Relaxed point defects in WZr3N6 (R3)

Each is one defect in a periodic cell, named by the atoms that it adds and removes. Nearby atoms may have rearranged, and its site needn't be the most stable one. Unless it was free, the lattice is the bulk crystal's, which may come from another functional.

W in place of one N atom (N47W9Zr24, charge +3), loosely relaxed in r2SCAN:
80
Lattice="-7.0899 -4.0934 5.7903 0 8.1867 5.7903 -7.0899 4.0934 -5.7903" pbc="T T T"
N -5.439 3.21 -2.51
N -7.176 5.855 -2.416
N -8.716 3.201 -2.271
Zr -5.32 6.872 -1.651
Zr -5.639 1.233 -1.644
W -6.835 4.171 -1.567
Zr -8.848 1.112 -1.409
Zr -1.781 1.342 -1.181
Zr -3.742 3.906 -1.155
Zr -8.663 7.071 -1.2
Zr -7.426 10.06 -1.148
N -3.837 1.839 -0.586
N -6.732 8.029 -0.556
N -10.706 2.502 -0.532
N -7.038 2.346 -0.406
N -5.552 5.021 -0.423
W -8.841 3.262 -0.014
N -9.077 0.965 0.84
N -9.01 7.46 0.843
N -3.177 4.006 0.937
N -12.236 0.759 1.007
N -1.629 1.267 0.983
N -7.391 10.188 1.014
Zr -5.334 10.861 1.197
Zr -1.999 -0.821 1.278
W -6.942 8.111 1.425
W -3.646 2.058 1.462
W -10.858 1.896 1.551
Zr -4.966 5.001 1.727
Zr -1.805 5.453 1.749
N -3.928 0.125 1.836
Zr -7.265 1.766 1.818
Zr -8.889 5.575 1.823
N -5.378 2.755 1.902
N -8.91 3.43 1.943
N -6.737 6.24 1.877
N -5.214 8.828 1.921
N -12.156 3.288 2
N -3.572 6.525 2.267
N -6.711 -0.191 2.398
N -10.983 5.898 2.353
N -10.583 1.654 3.438
N -7.357 8.268 3.436
N -3.252 2.228 3.455
N -1.964 4.833 3.795
N -10.358 8.04 3.77
N -8.927 -0.639 3.87
Zr -3.553 0.162 3.921
N -7.381 2.014 3.92
N -5.087 4.902 3.888
N -8.759 5.455 3.92
Zr -9.085 3.302 4.09
Zr -6.78 6.284 4.139
Zr -5.346 2.78 4.173
W -7.137 -0.054 4.446
W -10.733 6.107 4.4
W -3.598 6.224 4.493
Zr -12.085 9.047 4.538
N -6.76 -1.944 4.839
N -12.522 6.832 4.806
N -2.012 7.399 4.822
N -10.965 4.177 4.876
N -5.002 7.441 4.854
N -5.274 0.733 4.951
N -8.548 3.225 6.211
N -5.569 3.263 6.238
N -7.16 6.003 6.202
N -3.505 5.738 6.337
N -10.32 6.395 6.344
N -7.447 0.152 6.413
Zr -6.891 -1.858 7.005
Zr -5.581 1.202 7.001
Zr -10.29 4.257 7.022
Zr -5.383 6.787 7.025
W -7.139 4.003 7.32
Zr -8.561 7.014 7.441
Zr -3.863 3.9 7.457
N -7.062 2.399 8.324
N -8.639 5.001 8.271
N -5.56 5.057 8.295

W in place of one N atom (N47W9Zr24, charge +5), loosely relaxed in r2SCAN:
80
Lattice="-7.0899 -4.0934 5.7903 0 8.1867 5.7903 -7.0899 4.0934 -5.7903" pbc="T T T"
N -5.458 3.213 -2.5
N -7.15 5.868 -2.4
N -8.734 3.529 -2.155
Zr -5.69 1.225 -1.667
W -6.87 4.156 -1.579
Zr -5.347 6.85 -1.596
Zr -8.7 7.099 -1.287
Zr -1.744 1.324 -1.171
Zr -3.776 3.937 -1.15
Zr -7.413 10.043 -1.105
N -3.869 1.831 -0.564
N -10.75 2.444 -0.576
N -6.743 8.051 -0.553
N -7.064 2.238 -0.406
N -5.572 5.007 -0.4
W -8.886 2.931 -0.177
N -9.108 7.343 0.715
N -3.183 4.007 0.914
N -12.218 0.775 1.008
N -9.082 0.995 1.019
N -1.705 1.354 1.041
N -7.379 10.19 1.063
Zr -2.032 -0.869 1.264
W -3.549 2.042 1.347
W -6.874 8.177 1.438
W -10.843 1.921 1.604
Zr -4.971 4.955 1.701
Zr -1.805 5.431 1.729
Zr -8.85 5.519 1.735
Zr -8.628 -1.135 1.842
N -3.973 0.107 1.776
N -8.91 3.395 1.818
Zr -7.17 1.777 1.852
N -6.737 6.244 1.851
N -5.179 8.831 1.894
N -5.375 2.814 1.958
N -12.146 3.297 2.047
N -3.546 6.548 2.282
N -10.974 5.885 2.365
N -6.632 -0.222 2.562
N -7.397 8.321 3.365
N -10.577 1.686 3.5
N -3.3 2.167 3.514
N -10.406 8.112 3.69
N -1.936 4.87 3.765
Zr -3.667 0.14 3.851
N -7.407 1.994 3.938
N -5.035 4.903 3.917
N -8.732 5.501 3.862
N -8.942 -0.626 3.957
Zr -6.714 6.245 4.015
Zr -9.061 3.3 4.072
Zr -5.291 2.785 4.173
W -10.83 6.01 4.276
W -7.134 -0.021 4.429
W -3.581 6.233 4.408
Zr -12.127 9.078 4.517
N -4.918 7.483 4.714
N -12.512 6.826 4.808
N -6.804 -1.99 4.879
N -10.949 4.196 4.879
N -1.952 7.413 4.89
Zr -8.791 8.263 4.885
N -5.293 0.745 5
N -7.335 6.875 5.957
N -8.521 3.235 6.215
N -5.606 3.265 6.255
N -3.515 5.796 6.338
N -10.234 6.5 6.303
N -7.419 0.124 6.504
Zr -5.42 6.885 6.916
Zr -6.871 -1.85 7.035
Zr -5.591 1.132 7.01
Zr -10.201 4.29 7.021
Zr -12.36 6.819 6.981
W -7.051 3.876 7.403
Zr -3.818 3.962 7.414
N -5.664 5.112 8.194
N -8.603 5.038 8.259
N -7.029 2.342 8.365

W in place of one N atom (N47W9Zr24, charge +7), loosely relaxed in r2SCAN:
80
Lattice="-7.0899 -4.0934 5.7903 0 8.1867 5.7903 -7.0899 4.0934 -5.7903" pbc="T T T"
N -8.445 3.341 -2.577
N -7.086 5.913 -2.498
N -5.458 3.187 -2.443
Zr -5.598 1.293 -1.677
N -10.875 2.312 -1.695
Zr -10.258 4.368 -1.664
Zr -5.351 6.828 -1.64
W -7.166 4.095 -1.468
Zr -8.946 1.455 -1.275
Zr -8.535 7.003 -1.214
Zr -3.857 3.863 -1.116
Zr -7.304 10.014 -1.15
N -6.723 8.05 -0.559
N -3.869 1.732 -0.513
N -7.072 2.381 -0.437
N -8.581 4.942 -0.411
N -5.478 5.102 -0.418
N -9.199 0.813 0.829
N -12.126 0.792 0.901
N -3.225 3.97 0.948
N -8.918 7.505 0.878
N -1.607 1.38 0.991
N -7.382 10.215 0.974
Zr -13.742 2.179 1.189
Zr -5.325 10.927 1.28
W -3.283 2.032 1.419
W -7.05 8.221 1.45
Zr -7.394 1.977 1.628
Zr -5.147 5.076 1.582
Zr -8.564 -1.093 1.689
W -10.596 1.959 1.721
Zr -1.774 5.349 1.664
Zr -8.844 5.399 1.678
N -12.07 3.306 1.939
N -9.183 3.279 1.879
Zr -10.626 7.926 1.934
N -3.856 0.211 1.967
N -6.854 6.323 2.036
N -5.236 8.841 1.987
N -5.708 3.189 2.093
N -6.849 0.012 2.305
N -10.916 5.915 2.258
N -3.519 6.453 2.324
Zr -5.259 -1.208 2.493
N -3.214 2.305 3.423
N -7.509 8.582 3.401
N -10.574 1.577 3.49
N -1.983 4.845 3.786
N -8.791 5.267 3.847
N -8.966 -0.685 3.861
N -7.478 1.932 3.961
Zr -5.3 2.58 4.008
N -10.103 7.876 4.017
Zr -7.31 6.633 4.138
Zr -9.146 3.265 4.152
W -3.293 6.172 4.221
W -7.286 0.13 4.447
N -5.226 6.545 4.392
W -10.68 6.088 4.514
Zr -8.794 -2.727 4.575
Zr -12.166 8.903 4.578
N -6.715 -2.027 4.674
N -5.201 0.622 4.793
N -12.464 6.72 4.789
N -1.949 7.41 4.822
N -10.947 4.09 4.964
W -5.309 5.23 5.9
N -5.484 3.337 5.953
N -8.557 3.169 6.241
N -7.089 5.984 6.287
N -7.38 0.118 6.365
N -10.329 6.32 6.398
N -3.598 5.859 6.493
Zr -5.486 1.151 6.962
Zr -10.402 4.223 7.016
Zr -2.111 7.3 6.985
W -7.326 3.969 7.455
N -5.507 4.819 8.068
N -7.002 2.3 8.265
N -8.693 4.944 8.293

W in place of one N atom (N47W9Zr24, charge -1), loosely relaxed in r2SCAN:
80
Lattice="-7.0899 -4.0934 5.7903 0 8.1867 5.7903 -7.0899 4.0934 -5.7903" pbc="T T T"
N -5.384 3.169 -2.483
N -7.167 5.912 -2.475
N -8.682 3.344 -2.335
W -6.832 4.249 -1.654
Zr -5.7 1.255 -1.575
Zr -12.106 0.858 -1.159
Zr -8.877 1.155 -1.2
Zr -3.762 3.986 -1.203
Zr -8.708 7.008 -1.201
Zr -7.382 10.047 -1.132
N -3.804 1.847 -0.576
N -10.653 2.502 -0.637
N -6.788 8.03 -0.562
N -5.548 5.062 -0.473
N -7.122 2.332 -0.42
W -8.849 3.572 -0.14
N -9.143 7.376 0.769
N -3.242 4.076 0.905
N -9.18 0.703 1.026
N -12.184 0.805 0.969
N -1.646 1.403 1.04
N -7.372 10.163 1.05
Zr -13.809 2.242 1.196
Zr -2.041 -0.92 1.301
W -3.386 2.006 1.336
W -10.49 2.152 1.36
W -6.863 8.225 1.454
N -3.959 0.191 1.747
Zr -7.308 1.845 1.724
Zr -5.082 4.897 1.683
Zr -8.874 5.585 1.779
N -6.773 6.243 1.904
N -5.178 8.798 1.927
N -5.542 2.898 1.962
N -12.133 3.333 2.005
N -8.861 3.397 1.952
N -6.64 -0.236 2.421
N -11.035 5.904 2.417
N -3.564 6.611 2.384
N -3.316 2.272 3.435
N -7.432 8.354 3.403
N -10.535 1.742 3.573
N -8.928 -0.674 3.823
N -2.057 4.868 3.822
N -10.349 8.098 3.768
Zr -3.629 0.201 3.861
N -7.455 1.921 3.93
N -5.068 4.922 3.904
N -8.8 5.553 3.953
Zr -12.35 2.81 4.075
Zr -5.348 2.803 4.102
Zr -9.128 3.232 4.105
Zr -6.762 6.335 4.116
W -3.498 6.224 4.194
W -7.141 0.01 4.257
W -10.663 6.093 4.268
Zr -8.815 -2.747 4.551
N -6.795 -2.009 4.831
N -12.547 6.894 4.836
N -5.302 0.746 4.912
N -10.996 4.236 4.873
N -1.985 7.392 4.881
N -5.033 7.451 4.857
N -8.662 3.127 6.205
N -5.566 3.262 6.216
N -7.114 5.888 6.182
N -10.32 6.373 6.435
N -7.422 0.136 6.457
N -3.475 5.808 6.57
Zr -5.305 6.816 6.905
Zr -5.605 1.157 6.967
Zr -10.252 4.309 6.975
Zr -12.321 6.898 6.976
W -6.987 4.041 7.332
Zr -8.828 1.354 7.43
Zr -8.546 6.954 7.45
Zr -3.836 3.959 7.481
N -7.061 2.351 8.308
N -8.648 4.951 8.288
N -5.663 4.982 8.308

W in place of one N atom (N47W9Zr24, charge +2, atomic moments summing to 0.8 μB), loosely relaxed in r2SCAN:
80
Lattice="-7.0899 -4.0934 5.7903 0 8.1867 5.7903 -7.0899 4.0934 -5.7903" pbc="T T T"
N -5.437 3.181 -2.499
N -7.173 5.848 -2.438
N -8.705 3.218 -2.265
Zr -5.644 1.23 -1.598
W -6.858 4.168 -1.597
Zr -5.325 6.873 -1.65
Zr -8.857 1.109 -1.426
Zr -12.09 0.878 -1.194
Zr -3.765 3.922 -1.155
Zr -8.688 7.061 -1.213
Zr -7.42 10.06 -1.133
N -3.815 1.845 -0.567
N -10.709 2.483 -0.566
N -6.765 8.023 -0.562
N -7.035 2.309 -0.423
N -5.566 5.039 -0.445
W -8.848 3.24 -0.013
N -9.067 0.977 0.82
N -9.113 7.354 0.77
N -3.228 4.081 0.903
N -12.198 0.757 1.029
N -1.684 1.379 1.059
N -7.395 10.127 1.061
W -3.435 1.99 1.41
W -6.874 8.172 1.439
W -10.809 1.925 1.546
Zr -5.05 4.896 1.702
N -3.975 0.18 1.805
Zr -7.248 1.833 1.809
Zr -8.835 5.547 1.796
N -6.766 6.216 1.888
N -5.183 8.786 1.903
N -5.458 2.862 1.974
N -12.12 3.308 1.986
N -8.826 3.414 1.986
N -6.676 -0.216 2.436
N -11.031 5.865 2.391
N -3.566 6.612 2.402
N -7.355 8.277 3.412
N -10.568 1.67 3.462
N -3.275 2.24 3.465
N -10.372 8.052 3.734
N -8.931 -0.649 3.845
N -2.03 4.876 3.819
Zr -3.565 0.164 3.928
N -5.041 4.912 3.925
N -8.796 5.505 3.934
N -7.427 1.918 3.965
Zr -5.304 2.783 4.141
Zr -9.105 3.282 4.124
Zr -6.771 6.295 4.143
W -10.75 6.082 4.237
W -3.557 6.254 4.22
W -7.129 -0.009 4.276
Zr -8.839 -2.748 4.57
N -12.528 6.85 4.831
N -6.795 -2.008 4.867
N -5.284 0.722 4.94
N -10.984 4.198 4.858
N -5.007 7.434 4.883
N -1.981 7.396 4.892
N -8.642 3.15 6.22
N -5.597 3.267 6.223
N -7.143 5.963 6.207
N -10.334 6.396 6.429
N -7.435 0.127 6.503
N -3.477 5.798 6.566
Zr -6.835 -1.822 6.997
Zr -5.641 1.182 6.981
Zr -10.245 4.317 6.982
Zr -12.36 6.799 6.986
Zr -5.312 6.787 6.97
Zr -2.058 7.258 7.08
Zr -3.843 3.934 7.427
W -7.028 4.042 7.354
Zr -8.592 6.991 7.429
Zr -8.853 1.358 7.466
N -7.071 2.388 8.323
N -8.653 5.008 8.283
N -5.662 4.984 8.321

W in place of one N atom (N47W9Zr24, charge +4, atomic moments summing to 0.8 μB), loosely relaxed in r2SCAN:
80
Lattice="-7.0899 -4.0934 5.7903 0 8.1867 5.7903 -7.0899 4.0934 -5.7903" pbc="T T T"
N -5.486 3.213 -2.522
N -7.155 5.872 -2.393
N -8.731 3.513 -2.165
Zr -5.686 1.237 -1.675
W -6.899 4.152 -1.575
Zr -5.338 6.846 -1.592
Zr -8.695 7.101 -1.282
Zr -1.762 1.325 -1.163
Zr -3.81 3.923 -1.171
Zr -7.415 10.048 -1.1
N -10.753 2.429 -0.579
N -6.744 8.052 -0.559
N -3.892 1.819 -0.545
N -7.052 2.231 -0.402
N -5.56 5.026 -0.397
W -8.894 2.927 -0.169
N -9.112 7.34 0.714
N -3.173 3.995 0.924
N -12.233 0.768 1.002
N -9.085 0.992 1.031
N -1.702 1.347 1.039
N -7.381 10.184 1.066
Zr -2.031 -0.856 1.265
W -3.542 2.082 1.358
W -6.874 8.184 1.436
W -10.851 1.907 1.603
Zr -4.972 4.967 1.685
Zr -1.799 5.435 1.731
Zr -8.847 5.508 1.732
Zr -8.634 -1.115 1.844
N -3.966 0.088 1.792
N -8.899 3.383 1.83
N -6.742 6.244 1.849
Zr -7.173 1.789 1.851
N -5.172 8.822 1.876
N -5.373 2.822 1.958
N -12.145 3.297 2.044
N -3.546 6.548 2.262
N -10.965 5.884 2.362
N -6.642 -0.223 2.56
N -7.399 8.317 3.36
N -10.577 1.668 3.493
N -3.295 2.171 3.516
N -10.407 8.111 3.688
N -1.937 4.873 3.765
Zr -3.655 0.143 3.856
N -7.395 2 3.947
N -5.037 4.904 3.914
N -8.719 5.46 3.852
N -8.943 -0.603 3.983
Zr -6.726 6.25 4.011
Zr -9.053 3.292 4.066
Zr -5.293 2.782 4.175
W -10.823 6.013 4.294
W -7.133 -0.032 4.424
W -3.593 6.218 4.417
Zr -12.131 9.076 4.516
N -4.918 7.48 4.707
N -12.514 6.818 4.803
N -6.807 -1.992 4.879
N -10.944 4.191 4.88
N -1.951 7.419 4.887
Zr -8.791 8.3 4.883
N -5.284 0.744 5.006
N -7.342 6.896 5.951
N -8.512 3.237 6.22
N -5.604 3.269 6.254
N -3.517 5.789 6.329
N -10.223 6.505 6.274
N -7.419 0.122 6.518
Zr -5.417 6.895 6.912
Zr -6.873 -1.849 7.041
Zr -5.586 1.132 7.013
Zr -10.194 4.29 7.023
Zr -12.343 6.814 6.986
W -7.051 3.882 7.406
Zr -3.817 3.954 7.418
N -5.658 5.119 8.192
N -8.597 5.05 8.257
N -7.029 2.348 8.37

W in place of one N atom (N47W9Zr24, charge +6, atomic moments summing to 0.7 μB), loosely relaxed in r2SCAN:
80
Lattice="-7.0899 -4.0934 5.7903 0 8.1867 5.7903 -7.0899 4.0934 -5.7903" pbc="T T T"
N -5.465 3.215 -2.494
N -7.136 5.883 -2.399
N -8.728 3.587 -2.091
Zr -5.688 1.215 -1.669
W -6.86 4.185 -1.589
Zr -5.343 6.87 -1.582
Zr -8.702 7.113 -1.298
Zr -1.743 1.32 -1.172
Zr -3.773 3.928 -1.148
Zr -7.413 10.046 -1.11
N -3.871 1.831 -0.564
N -10.725 2.428 -0.57
N -6.748 8.056 -0.55
N -7.084 2.229 -0.413
N -5.562 5.023 -0.408
W -8.878 2.914 -0.159
N -9.117 7.329 0.703
N -3.182 3.999 0.915
N -12.227 0.775 1.01
N -9.073 1.002 1.006
N -1.703 1.347 1.039
N -7.385 10.188 1.068
Zr -2.031 -0.87 1.23
W -3.545 2.049 1.352
W -6.88 8.188 1.445
W -10.866 1.916 1.622
Zr -4.974 4.956 1.697
Zr -1.806 5.433 1.722
Zr -8.627 -1.137 1.843
N -3.97 0.098 1.771
N -8.911 3.418 1.792
Zr -8.84 5.538 1.763
Zr -7.16 1.764 1.864
N -6.734 6.248 1.855
N -5.183 8.836 1.904
N -5.373 2.808 1.956
N -12.137 3.299 2.038
N -3.55 6.542 2.268
N -10.978 5.88 2.365
N -6.621 -0.226 2.568
N -7.404 8.319 3.368
N -10.563 1.685 3.492
N -3.299 2.149 3.514
N -10.416 8.097 3.687
Zr -3.691 0.126 3.832
N -1.938 4.876 3.759
N -7.407 1.995 3.936
N -5.029 4.898 3.915
N -8.733 5.51 3.871
N -8.942 -0.628 3.956
Zr -6.707 6.242 4.013
Zr -9.054 3.306 4.092
Zr -5.291 2.778 4.174
W -10.843 6.011 4.273
W -7.14 -0.028 4.432
W -3.588 6.217 4.402
Zr -12.138 9.062 4.511
N -4.916 7.478 4.703
N -12.518 6.831 4.813
N -6.802 -1.99 4.878
N -10.942 4.198 4.884
N -1.947 7.411 4.889
Zr -8.806 8.22 4.889
N -5.285 0.744 5.004
N -7.331 6.887 5.958
N -8.518 3.24 6.213
N -5.609 3.268 6.253
N -3.514 5.791 6.327
N -10.235 6.506 6.304
N -7.417 0.126 6.499
Zr -5.417 6.882 6.912
Zr -6.877 -1.849 7.029
Zr -5.596 1.14 7.011
Zr -10.205 4.29 7.025
Zr -12.362 6.816 6.983
W -7.053 3.881 7.407
Zr -3.822 3.959 7.406
N -5.656 5.114 8.196
N -8.601 5.038 8.257
N -7.033 2.346 8.363

W in place of one N atom (N47W9Zr24, charge +8, atomic moments summing to 0.8 μB), loosely relaxed in r2SCAN:
80
Lattice="-7.0899 -4.0934 5.7903 0 8.1867 5.7903 -7.0899 4.0934 -5.7903" pbc="T T T"
N -8.449 3.372 -2.592
N -7.101 5.928 -2.468
N -5.483 3.262 -2.447
N -10.866 2.301 -1.853
Zr -5.641 1.426 -1.647
Zr -5.343 6.854 -1.589
W -7.178 4.169 -1.481
Zr -8.929 1.45 -1.296
Zr -3.862 3.918 -1.116
Zr -8.538 6.985 -1.147
Zr -7.296 10.009 -1.103
N -3.878 1.781 -0.566
N -6.745 8.065 -0.532
N -7.107 2.413 -0.439
N -8.628 4.949 -0.4
N -5.5 5.112 -0.388
N -9.21 0.865 0.823
N -12.138 0.839 0.907
N -3.204 4.026 0.943
N -8.972 7.502 0.903
N -1.665 1.371 0.977
N -7.401 10.239 1
Zr -2.124 -0.801 1.21
Zr -13.79 2.196 1.198
Zr -5.31 10.997 1.271
W -3.395 2.09 1.476
W -6.975 8.27 1.493
Zr -7.385 1.986 1.627
Zr -8.582 -1.015 1.656
Zr -5.108 4.975 1.658
Zr -8.872 5.425 1.669
W -10.607 2.019 1.761
N -3.883 0.237 1.942
N -5.477 2.929 1.939
N -9.17 3.304 1.919
N -6.806 6.326 1.932
Zr -10.671 7.908 1.938
N -12.085 3.302 1.981
N -5.234 8.876 2.002
Zr -5.283 -1.222 2.334
N -6.848 0.031 2.338
N -10.914 5.897 2.377
N -3.557 6.551 2.426
N -3.189 2.329 3.423
N -7.486 8.517 3.431
N -10.559 1.629 3.533
N -8.966 -0.635 3.848
N -2.009 4.833 3.801
N -7.414 1.983 3.945
N -8.728 5.328 3.872
Zr -5.322 2.624 4.026
N -5.279 5.112 4.008
Zr -7.174 6.516 4.018
N -10.145 7.901 4.033
Zr -3.211 0.275 4.099
Zr -9.113 3.295 4.184
W -3.239 6.099 4.201
W -7.26 0.122 4.444
W -10.72 6.142 4.482
Zr -8.855 -2.665 4.568
Zr -12.175 8.972 4.576
N -6.727 -1.94 4.694
N -5.181 0.644 4.823
N -12.483 6.762 4.811
N -1.991 7.377 4.791
N -10.916 4.12 4.979
W -5.442 5.09 5.9
N -5.295 3.186 6.125
N -6.873 6.311 6.194
N -8.548 3.16 6.285
N -3.774 5.915 6.337
N -7.387 0.15 6.373
N -10.348 6.359 6.431
Zr -5.472 1.154 6.975
Zr -10.356 4.294 7.018
Zr -8.84 1.291 7.403
W -7.278 3.907 7.561
N -5.591 4.792 8.159
N -7.023 2.216 8.322
N -8.638 5.005 8.291

W in place of one Zr atom (N48W9Zr23, charge +2), loosely relaxed in r2SCAN:
80
Lattice="-7.0899 -4.0934 5.7903 0 8.1867 5.7903 -7.0899 4.0934 -5.7903" pbc="T T T"
N -8.554 3.183 -2.497
N -5.417 3.187 -2.489
N -7.127 5.822 -2.457
Zr -5.599 1.271 -1.635
W -7.141 4.179 -1.366
W -7.377 9.833 -1.252
Zr -12.116 0.906 -1.189
Zr -8.901 1.406 -1.158
Zr -3.835 3.869 -1.231
Zr -8.572 6.995 -1.237
N -6.704 8.175 -0.937
N -10.707 2.414 -0.638
N -3.862 1.814 -0.522
N -7.052 2.303 -0.408
N -8.586 4.921 -0.379
N -5.541 4.999 -0.415
N -7.418 10.144 0.747
N -12.367 0.714 0.901
N -9.163 0.775 0.929
N -8.934 7.512 0.869
N -1.621 1.274 0.965
N -3.137 3.966 1.017
Zr -2.029 -0.792 1.227
Zr -13.87 2.13 1.197
Zr -5.375 10.914 1.199
W -3.591 2.166 1.507
W -10.542 2.142 1.553
Zr -8.598 -1.122 1.744
Zr -7.353 1.81 1.688
Zr -4.989 4.99 1.706
Zr -8.901 5.496 1.724
W -7.111 8.179 1.689
Zr -1.768 5.512 1.777
N -5.366 2.711 1.881
N -9.137 3.331 1.869
N -6.737 6.302 1.877
N -3.854 0.028 2.028
N -12.145 3.28 1.957
N -5.303 8.833 1.961
N -6.774 -0.13 2.192
N -10.91 5.905 2.307
N -3.602 6.505 2.292
N -10.559 1.627 3.401
N -3.223 2.267 3.496
N -7.51 8.366 3.467
N -8.988 -0.685 3.806
N -5.228 4.857 3.84
N -7.369 2.005 3.855
N -1.973 4.904 3.905
N -8.701 5.341 3.861
N -10.278 8.036 3.898
Zr -3.262 0.129 4.058
Zr -12.336 2.677 4.059
Zr -6.79 6.211 4.096
Zr -5.347 2.754 4.157
Zr -9.097 3.277 4.163
W -10.718 6.229 4.436
W -7.038 0.049 4.527
W -3.552 6.314 4.498
Zr -8.863 -2.677 4.611
N -12.527 6.689 4.724
N -2.088 7.448 4.744
N -6.753 -1.888 4.773
N -5.244 0.648 4.891
N -10.968 4.085 4.924
N -5.092 7.414 4.889
N -7.135 5.821 6.219
N -7.483 0.22 6.343
N -8.555 3.175 6.257
N -5.495 3.187 6.259
N -3.503 5.74 6.311
N -10.354 6.346 6.356
Zr -10.368 4.21 6.974
Zr -5.599 1.221 7.096
Zr -5.31 6.867 7.056
W -7.134 4.272 7.262
Zr -3.851 3.882 7.446
N -8.591 4.944 8.307
N -5.55 5.024 8.262
N -7.049 2.221 8.454
